Relaxed structures: Pm-3m Sc3InN(100) on Fm-3m TbTe(100)

1 cell of Sc3InN(100) on 1 of TbTe(100), with [001] along [011]; the film is strained by −2.4% and −2.4% in the plane and +1.9% along its normal. The learned potential PET-MAD placed the film on the substrate, for up to three pairs of terminations. DFT then relaxed up to 6 Å on each side of the interface, with the rest of the substrate held and the rest of the film rigid, and the same atoms of each slab alone.

The interface (3 In, 3 N, 9 Sc, 4 Tb and 4 Te atoms), relaxed in r2SCAN+rVV10:
23
Lattice="4.3454 0 0 0 4.3454 0 0 0 38.4" pbc="T T F"
Te 0.015 4.304 7.633
Tb 2.187 2.132 8.261
Tb 0.017 4.301 10.743
Te 2.191 2.13 11.199
Te 0.01 4.315 13.924
Tb 2.182 2.143 14.399
Tb 4.341 4.336 17.008
Te 2.169 2.162 17.43
Sc 4.339 2.166 19.608
Sc 2.166 4.339 19.608
N 4.339 4.339 19.581
In 2.166 2.167 21.846
Sc 4.338 4.339 21.83
Sc 4.34 2.167 24.074
Sc 2.165 4.341 24.075
N 4.338 4.339 24.075
In 2.167 2.163 26.299
Sc 4.341 4.34 26.329
Sc 4.344 2.163 28.591
Sc 2.168 4.336 28.592
N 4.341 4.335 28.567
In 2.167 2.162 30.731
Sc 4.341 4.339 30.804

The strained slab of Pm-3m Sc3InN(100) alone (3 In, 3 N and 9 Sc atoms), relaxed in r2SCAN+rVV10:
15
Lattice="4.3454 0 0 0 4.3454 0 0 0 25.6" pbc="T T F"
Sc 4.333 2.173 7.133
Sc 2.16 4.344 7.133
N 4.332 4.341 7.28
Sc 4.335 0.003 9.48
In 2.162 2.173 9.458
Sc 2.16 0.003 11.739
N 4.333 0.002 11.738
Sc 4.335 2.175 11.738
Sc 4.336 0.003 13.992
In 2.161 2.171 13.963
N 4.336 4.343 16.231
Sc 4.339 2.171 16.255
Sc 2.163 4.344 16.255
In 2.161 2.17 18.394
Sc 4.335 0.001 18.467

The interface (3 In, 3 N, 9 Sc, 4 Tb and 4 Te atoms), relaxed in r2SCAN+rVV10:
23
Lattice="4.3454 0 0 0 4.3454 0 0 0 38.4" pbc="T T F"
Te 0.015 4.304 7.25
Tb 2.187 2.132 7.877
Tb 0.017 4.301 10.359
Te 2.191 2.13 10.815
Te 0.012 4.332 13.624
Tb 2.185 2.16 13.853
Tb 0.007 0.006 16.732
Te 2.18 2.179 16.848
Sc 2.175 2.194 19.746
In 0.002 0.02 19.905
Sc 2.175 0.021 22.036
Sc 0.002 2.193 22.035
N 2.175 2.194 22.06
In 0.002 0.021 24.313
Sc 2.174 2.194 24.302
Sc 2.176 0.021 26.552
Sc 0.001 2.195 26.553
N 2.173 2.194 26.552
In 0.003 0.019 28.831
Sc 2.176 2.195 28.811
N 2.173 2.188 31.01
Sc 2.174 0.019 31.157
Sc 0.001 2.19 31.159

The strained slab of Pm-3m Sc3InN(100) alone (3 In, 3 N and 9 Sc atoms), relaxed in r2SCAN+rVV10:
15
Lattice="4.3454 0 0 0 4.3454 0 0 0 25.6" pbc="T T F"
Sc 2.171 2.197 7.085
In 4.344 0.025 7.215
Sc 2.171 0.025 9.335
Sc 4.344 2.198 9.335
N 2.171 2.198 9.366
In 4.344 0.025 11.625
Sc 2.171 2.198 11.607
Sc 2.173 0.025 13.861
N 2.171 2.198 13.861
Sc 4.343 2.2 13.862
In 0 0.024 16.14
Sc 2.173 2.199 16.12
N 2.17 2.192 18.319
Sc 2.171 0.023 18.466
Sc 4.343 2.194 18.468
